Relaxed structures from a DFT study of TiF4 adsorbed on Si-terminated C54-TiSi2(111) precovered with 17.6 Ti per nm²

They can include metastable forms and reference structures, such as a clean host or a free molecule. Learned potentials proposed many of the starting structures, and made any amorphous part.

A slab (F4Si48Ti49, net moment 2.1 μB), relaxed in rev-vdW-DF2 with the first 30 atoms held:
101
Lattice="11.8869 0 0 -3.2621 11.4608 0 0 0 25" pbc="T T F"
Si 0.07 2.651 6
Si 6.014 2.651 6
Si 2.945 6.471 6
Si 8.889 6.471 6
Si -0.123 10.292 6
Si 5.82 10.292 6
Si 3.042 1.896 6.934
Si 8.986 1.896 6.934
Si -0.026 5.716 6.934
Si 5.917 5.716 6.934
Si 2.849 9.536 6.934
Si 8.792 9.536 6.934
Ti 5.072 0.384 7.256
Ti 11.016 0.384 7.256
Ti 2.004 4.204 7.256
Ti 7.947 4.204 7.256
Ti -1.065 8.024 7.256
Ti 4.879 8.024 7.256
Ti -0.968 3.448 8.19
Ti 4.975 3.448 8.19
Ti 1.907 7.269 8.19
Ti 7.85 7.269 8.19
Ti -1.162 11.089 8.19
Ti 4.782 11.089 8.19
Si 1.062 1.936 8.512
Si 7.005 1.936 8.512
Si 3.937 5.757 8.512
Si 9.88 5.757 8.512
Si 0.868 9.577 8.512
Si 6.812 9.577 8.512
Si 4.027 1.173 9.438
Si 9.957 1.174 9.43
Si 0.956 4.989 9.432
Si 6.893 4.993 9.428
Si -2.11 8.815 9.43
Si 3.83 8.818 9.432
Si 2.956 3.416 9.723
Si 8.892 3.417 9.717
Si -0.11 7.237 9.711
Si 5.825 7.241 9.713
Si 2.766 11.067 9.73
Si 8.707 11.058 9.711
Si -0.083 2.699 10.735
Si 2.795 6.52 10.718
Si 8.743 6.532 10.723
Si -0.255 10.345 10.719
Si 5.647 10.341 10.723
Si 5.861 2.698 10.753
Ti 1.97 1.207 11.018
Ti 7.918 1.217 11.044
Ti -1.105 5.026 10.997
Ti 4.842 5.031 11.007
Ti 1.785 8.851 11.021
Ti 7.712 8.859 11
Ti 10.857 0.353 11.832
Ti -1.188 8.008 11.843
Ti 4.939 0.372 11.873
Ti 1.865 4.178 11.863
Ti 7.8 4.188 11.851
Ti 4.729 8.009 11.851
Si 0.952 6.535 12.344
Si 6.874 6.534 12.323
Si -2.11 10.353 12.319
Si 3.987 2.71 12.379
Si 9.94 2.695 12.369
Si 3.843 10.375 12.423
Si 9.475 5.915 13.249
Si 0.665 2.077 13.291
Si 6.609 2.067 13.343
Si 3.517 5.894 13.278
Si 0.482 9.731 13.291
Si 6.391 9.699 13.296
Ti 2.771 0.659 13.634
Ti -0.297 4.502 13.592
Ti 5.648 4.478 13.607
Ti 8.545 8.302 13.571
Ti 2.611 8.314 13.66
Ti 8.783 0.682 13.755
Ti 8.307 11.173 14.249
Ti 8.529 3.621 14.314
Ti -0.472 7.415 14.304
Ti 5.451 7.378 14.28
Ti 2.561 3.558 14.377
Ti 2.374 11.236 14.361
Ti 1.562 6.025 14.949
Ti 7.499 6.045 14.919
Ti -1.505 9.834 14.934
Ti 4.609 2.204 14.989
Ti 10.673 2.296 14.959
Ti 4.529 9.882 15.039
Ti 4.325 5.254 15.688
Ti 10.231 5.33 15.667
Ti 1.26 9.048 15.716
Ti 1.223 1.341 15.773
Ti 7.404 1.466 15.827
Ti 7.237 9.007 15.816
Ti 10.021 0.182 16.613
F 5.542 9.925 16.806
F 11.379 1.731 16.955
F 7.888 10.152 17.381
F 8.419 1.074 17.46

A slab (F4Si48Ti49, net moment 2.1 μB), relaxed in rev-vdW-DF2 with the first 30 atoms held:
101
Lattice="11.8869 0 0 -3.2621 11.4608 0 0 0 25" pbc="T T F"
Si 0.07 2.651 6
Si 6.014 2.651 6
Si 2.945 6.471 6
Si 8.889 6.471 6
Si -0.123 10.292 6
Si 5.82 10.292 6
Si 3.042 1.896 6.934
Si 8.986 1.896 6.934
Si -0.026 5.716 6.934
Si 5.917 5.716 6.934
Si 2.849 9.536 6.934
Si 8.792 9.536 6.934
Ti 5.072 0.384 7.256
Ti 11.016 0.384 7.256
Ti 2.004 4.204 7.256
Ti 7.947 4.204 7.256
Ti -1.065 8.024 7.256
Ti 4.879 8.024 7.256
Ti -0.968 3.448 8.19
Ti 4.975 3.448 8.19
Ti 1.907 7.269 8.19
Ti 7.85 7.269 8.19
Ti -1.162 11.089 8.19
Ti 4.782 11.089 8.19
Si 1.062 1.936 8.512
Si 7.005 1.936 8.512
Si 3.937 5.757 8.512
Si 9.88 5.757 8.512
Si 0.868 9.577 8.512
Si 6.812 9.577 8.512
Si 4.018 1.173 9.428
Si 9.968 1.169 9.432
Si 0.956 4.998 9.432
Si 6.902 4.994 9.43
Si -2.11 8.813 9.438
Si 3.82 8.815 9.43
Si 2.95 3.421 9.713
Si 8.902 3.417 9.712
Si -0.108 7.247 9.731
Si 5.831 7.238 9.711
Si 2.755 11.057 9.716
Si 8.706 11.056 9.723
Si -0.08 2.7 10.718
Si 5.869 2.712 10.723
Si 2.772 6.521 10.723
Si 8.757 6.525 10.719
Si 5.667 10.34 10.734
Si -0.277 10.338 10.753
Ti 1.967 1.212 11.007
Ti 7.908 1.207 10.997
Ti -1.09 5.031 11.021
Ti 4.837 5.039 11
Ti 7.72 8.848 11.018
Ti 1.782 8.858 11.044
Ti 4.924 0.367 11.85
Ti 7.824 4.188 11.844
Ti 4.721 7.995 11.832
Ti 10.877 0.359 11.863
Ti 1.854 4.188 11.852
Ti -1.199 8.013 11.873
Si 4 2.715 12.324
Si 9.964 2.716 12.345
Si 6.902 6.534 12.319
Si 0.969 6.555 12.423
Si 3.804 10.337 12.368
Si -2.15 10.351 12.379
Si 6.6 2.095 13.249
Si 0.641 2.074 13.278
Si 3.516 5.88 13.294
Si 9.495 5.911 13.292
Si 0.471 9.708 13.341
Si 6.415 9.718 13.291
Ti 2.774 0.659 13.607
Ti 8.715 0.682 13.591
Ti 5.67 4.482 13.571
Ti 8.522 8.299 13.635
Ti -0.263 4.493 13.66
Ti 2.646 8.323 13.755
Ti 5.432 7.353 14.249
Ti 2.577 3.559 14.28
Ti 8.539 3.595 14.305
Ti 2.39 11.262 14.313
Ti -0.5 7.417 14.361
Ti 8.31 11.199 14.377
Ti 4.625 2.225 14.921
Ti 10.572 2.205 14.949
Ti 7.507 6.014 14.933
Ti 1.654 6.062 15.038
Ti -1.526 9.846 14.989
Ti 4.535 9.937 14.958
Ti 1.448 1.433 15.687
Ti 7.355 1.508 15.667
Ti 10.272 5.227 15.716
Ti 4.362 5.187 15.816
Ti 6.971 8.983 15.773
Ti 1.268 9.11 15.825
Ti 3.883 7.823 16.612
F 2.666 6.105 16.807
F 5.237 9.371 16.956
F 5.012 6.335 17.383
F 2.281 8.715 17.459

A slab (F4Si48Ti49, net moment 3.1 μB), relaxed in rev-vdW-DF2 with the first 30 atoms held:
101
Lattice="11.8869 0 0 -3.2621 11.4608 0 0 0 25" pbc="T T F"
Si 0.07 2.651 6
Si 6.014 2.651 6
Si 2.945 6.471 6
Si 8.889 6.471 6
Si -0.123 10.292 6
Si 5.82 10.292 6
Si 3.042 1.896 6.934
Si 8.986 1.896 6.934
Si -0.026 5.716 6.934
Si 5.917 5.716 6.934
Si 2.849 9.536 6.934
Si 8.792 9.536 6.934
Ti 5.072 0.384 7.256
Ti 11.016 0.384 7.256
Ti 2.004 4.204 7.256
Ti 7.947 4.204 7.256
Ti -1.065 8.024 7.256
Ti 4.879 8.024 7.256
Ti -0.968 3.448 8.19
Ti 4.975 3.448 8.19
Ti 1.907 7.269 8.19
Ti 7.85 7.269 8.19
Ti -1.162 11.089 8.19
Ti 4.782 11.089 8.19
Si 1.062 1.936 8.512
Si 7.005 1.936 8.512
Si 3.937 5.757 8.512
Si 9.88 5.757 8.512
Si 0.868 9.577 8.512
Si 6.812 9.577 8.512
Si 4.022 1.176 9.431
Si 9.97 1.177 9.43
Si 0.955 4.989 9.438
Si 6.894 4.995 9.43
Si -2.11 8.81 9.432
Si 3.823 8.814 9.425
Si 2.957 3.425 9.725
Si 8.9 3.422 9.717
Si -0.111 7.233 9.722
Si 5.824 7.234 9.712
Si 2.758 11.061 9.715
Si 8.706 11.056 9.71
Si -0.075 2.701 10.73
Si 5.856 2.704 10.712
Si 2.791 6.511 10.749
Si 8.742 6.525 10.741
Si -0.265 10.341 10.719
Si 5.669 10.35 10.722
Ti 1.973 1.205 11.014
Ti 7.909 1.217 10.999
Ti -1.101 5.028 11.026
Ti 4.853 5.035 11.033
Ti 1.776 8.847 11.006
Ti 7.713 8.849 10.989
Ti 10.884 0.368 11.845
Ti 7.796 4.185 11.846
Ti 4.723 8.009 11.84
Ti 4.929 0.367 11.857
Ti 1.873 4.181 11.876
Ti -1.192 7.997 11.864
Si 6.863 6.521 12.349
Si -2.114 10.355 12.331
Si 3.799 10.355 12.335
Si 4.038 2.728 12.377
Si 9.95 2.72 12.352
Si 0.924 6.514 12.376
Si 6.408 9.729 13.243
Si 6.593 2.047 13.275
Si 0.672 2.067 13.292
Si 3.56 5.865 13.345
Si 9.502 5.881 13.32
Si 0.46 9.705 13.285
Ti 2.808 0.662 13.637
Ti 8.739 0.652 13.571
Ti -0.276 4.446 13.645
Ti 2.585 8.284 13.601
Ti 8.533 8.322 13.559
Ti 5.728 4.478 13.729
Ti 8.44 3.548 14.341
Ti 2.604 3.556 14.347
Ti 5.45 7.438 14.274
Ti 2.378 11.191 14.322
Ti 8.35 11.209 14.297
Ti -0.476 7.367 14.372
Ti 10.558 2.158 14.936
Ti -1.506 9.825 14.942
Ti 4.442 9.851 14.923
Ti 4.668 2.174 14.971
Ti 1.575 5.995 14.989
Ti 7.59 6.151 14.97
Ti 1.445 1.388 15.705
Ti 1.267 9.034 15.693
Ti 7.167 9.098 15.653
Ti 7.405 1.392 15.776
Ti 10.178 5.009 15.844
Ti 4.438 5.176 15.825
Ti 7.46 4.153 16.863
F 7.558 6.166 16.957
F 5.508 4.457 17.341
F 7.306 2.277 17.529
F 9.314 4.447 17.565

A slab (F4Si48Ti49, net moment 2.6 μB), relaxed in rev-vdW-DF2 with the first 30 atoms held:
101
Lattice="11.8869 0 0 -3.2621 11.4608 0 0 0 25" pbc="T T F"
Si 0.07 2.651 6
Si 6.014 2.651 6
Si 2.945 6.471 6
Si 8.889 6.471 6
Si -0.123 10.292 6
Si 5.82 10.292 6
Si 3.042 1.896 6.934
Si 8.986 1.896 6.934
Si -0.026 5.716 6.934
Si 5.917 5.716 6.934
Si 2.849 9.536 6.934
Si 8.792 9.536 6.934
Ti 5.072 0.384 7.256
Ti 11.016 0.384 7.256
Ti 2.004 4.204 7.256
Ti 7.947 4.204 7.256
Ti -1.065 8.024 7.256
Ti 4.879 8.024 7.256
Ti -0.968 3.448 8.19
Ti 4.975 3.448 8.19
Ti 1.907 7.269 8.19
Ti 7.85 7.269 8.19
Ti -1.162 11.089 8.19
Ti 4.782 11.089 8.19
Si 1.062 1.936 8.512
Si 7.005 1.936 8.512
Si 3.937 5.757 8.512
Si 9.88 5.757 8.512
Si 0.868 9.577 8.512
Si 6.812 9.577 8.512
Si 4.018 1.174 9.432
Si 9.976 1.176 9.431
Si 0.949 4.99 9.44
Si 6.9 4.996 9.426
Si -2.11 8.812 9.434
Si 3.82 8.819 9.42
Si 2.946 3.418 9.723
Si 8.906 3.42 9.711
Si -0.117 7.234 9.727
Si 5.826 7.237 9.702
Si 2.756 11.066 9.716
Si 8.71 11.059 9.715
Si -0.069 2.702 10.727
Si 5.852 2.708 10.73
Si 2.768 6.516 10.747
Si 8.757 6.521 10.727
Si -0.28 10.339 10.718
Si 5.677 10.352 10.724
Ti 1.984 1.212 11.04
Ti 7.909 1.221 10.988
Ti -1.096 5.029 11.047
Ti 4.829 5.035 10.99
Ti 7.721 8.842 10.999
Ti 1.766 8.851 11
Ti 10.898 0.381 11.848
Ti 7.808 4.186 11.829
Ti 4.717 8.002 11.823
Ti 4.92 0.352 11.863
Ti 1.87 4.185 11.882
Ti -1.2 7.996 11.878
Si 6.888 6.536 12.305
Si 3.786 10.349 12.321
Si 4.012 2.693 12.391
Si 9.972 2.745 12.365
Si 0.906 6.507 12.397
Si -2.1 10.361 12.364
Si 6.435 9.721 13.226
Si 6.588 2.022 13.269
Si 0.688 2.083 13.311
Si 3.514 5.892 13.336
Si 0.447 9.722 13.297
Si 9.46 5.865 13.362
Ti 8.756 0.637 13.51
Ti 5.66 4.507 13.528
Ti 2.559 8.302 13.579
Ti 8.549 8.311 13.619
Ti 2.831 0.671 13.735
Ti -0.283 4.461 13.716
Ti 5.448 7.444 14.204
Ti 8.396 3.501 14.343
Ti 2.384 11.203 14.339
Ti 8.36 11.224 14.312
Ti 2.61 3.58 14.35
Ti -0.488 7.364 14.396
Ti 10.556 2.165 14.937
Ti 4.434 9.81 14.886
Ti 1.598 6.021 15.024
Ti 7.415 6.045 14.954
Ti -1.5 9.836 14.97
Ti 4.825 2.334 15.069
Ti 7.156 9.098 15.645
Ti 1.424 1.438 15.731
Ti 1.265 9.05 15.694
Ti 7.588 1.199 15.774
Ti 4.56 5.143 15.754
Ti 10.001 5.054 15.864
F 5.3 3.464 16.843
Ti 7.392 3.835 16.79
F 6.582 5.675 16.86
F 7.553 2.021 17.566
F 9.045 4.624 17.58

A slab (F4Si48Ti49, net moment 2.6 μB), relaxed in rev-vdW-DF2 with the first 30 atoms held:
101
Lattice="11.8869 0 0 -3.2621 11.4608 0 0 0 25" pbc="T T F"
Si 0.07 2.651 6
Si 6.014 2.651 6
Si 2.945 6.471 6
Si 8.889 6.471 6
Si -0.123 10.292 6
Si 5.82 10.292 6
Si 3.042 1.896 6.934
Si 8.986 1.896 6.934
Si -0.026 5.716 6.934
Si 5.917 5.716 6.934
Si 2.849 9.536 6.934
Si 8.792 9.536 6.934
Ti 5.072 0.384 7.256
Ti 11.016 0.384 7.256
Ti 2.004 4.204 7.256
Ti 7.947 4.204 7.256
Ti -1.065 8.024 7.256
Ti 4.879 8.024 7.256
Ti -0.968 3.448 8.19
Ti 4.975 3.448 8.19
Ti 1.907 7.269 8.19
Ti 7.85 7.269 8.19
Ti -1.162 11.089 8.19
Ti 4.782 11.089 8.19
Si 1.062 1.936 8.512
Si 7.005 1.936 8.512
Si 3.937 5.757 8.512
Si 9.88 5.757 8.512
Si 0.868 9.577 8.512
Si 6.812 9.577 8.512
Si 4.018 1.17 9.44
Si 9.968 1.176 9.426
Si 0.959 4.992 9.434
Si 6.889 4.999 9.42
Si -2.104 8.817 9.431
Si 3.824 8.815 9.433
Si 2.951 3.414 9.727
Si 8.895 3.417 9.702
Si -0.108 7.239 9.715
Si 5.824 7.245 9.716
Si 2.752 11.058 9.724
Si 8.712 11.061 9.711
Si -0.061 2.701 10.726
Si 5.837 2.696 10.747
Si 2.788 6.518 10.717
Si 8.746 6.532 10.725
Si -0.263 10.342 10.728
Si 5.659 10.349 10.73
Ti 1.973 1.209 11.047
Ti 7.898 1.215 10.989
Ti -1.098 5.022 10.999
Ti 4.835 5.031 11
Ti 1.79 8.852 11.04
Ti 7.715 8.862 10.987
Ti 10.877 0.367 11.829
Ti 7.786 4.182 11.823
Ti -1.182 8.023 11.848
Ti 4.939 0.365 11.882
Ti 1.868 4.176 11.879
Ti 4.725 7.992 11.862
Si 9.957 2.716 12.305
Si 6.855 6.53 12.321
Si 3.975 2.688 12.398
Si 0.969 6.542 12.365
Si 3.818 10.332 12.39
Si -2.108 10.388 12.365
Si 9.503 5.901 13.226
Si 6.583 2.074 13.336
Si 3.515 5.903 13.297
Si 0.494 9.724 13.312
Si 6.394 9.663 13.267
Si 0.642 2.046 13.363
Ti 8.728 0.686 13.527
Ti 8.562 8.279 13.509
Ti -0.27 4.491 13.619
Ti 5.628 4.484 13.579
Ti 2.786 0.641 13.717
Ti 2.638 8.312 13.737
Ti 8.517 3.625 14.204
Ti -0.46 7.404 14.313
Ti 5.453 7.384 14.338
Ti 8.199 11.143 14.344
Ti 2.582 3.544 14.397
Ti 2.418 11.222 14.35
Ti 7.502 5.991 14.887
Ti -1.526 9.805 14.937
Ti 4.669 2.204 15.025
Ti 10.483 2.225 14.954
Ti 1.567 6.015 14.97
Ti 4.634 9.976 15.07
Ti 10.223 5.281 15.646
Ti 4.332 5.232 15.694
Ti 1.228 9.081 15.732
Ti 7.633 1.322 15.753
Ti 7.395 8.841 15.772
Ti 1.181 1.234 15.864
Ti 10.462 0.015 16.791
F 5.107 11.104 16.846
F 9.651 1.854 16.862
F 0.228 0.807 17.582
F 7.367 9.66 17.566
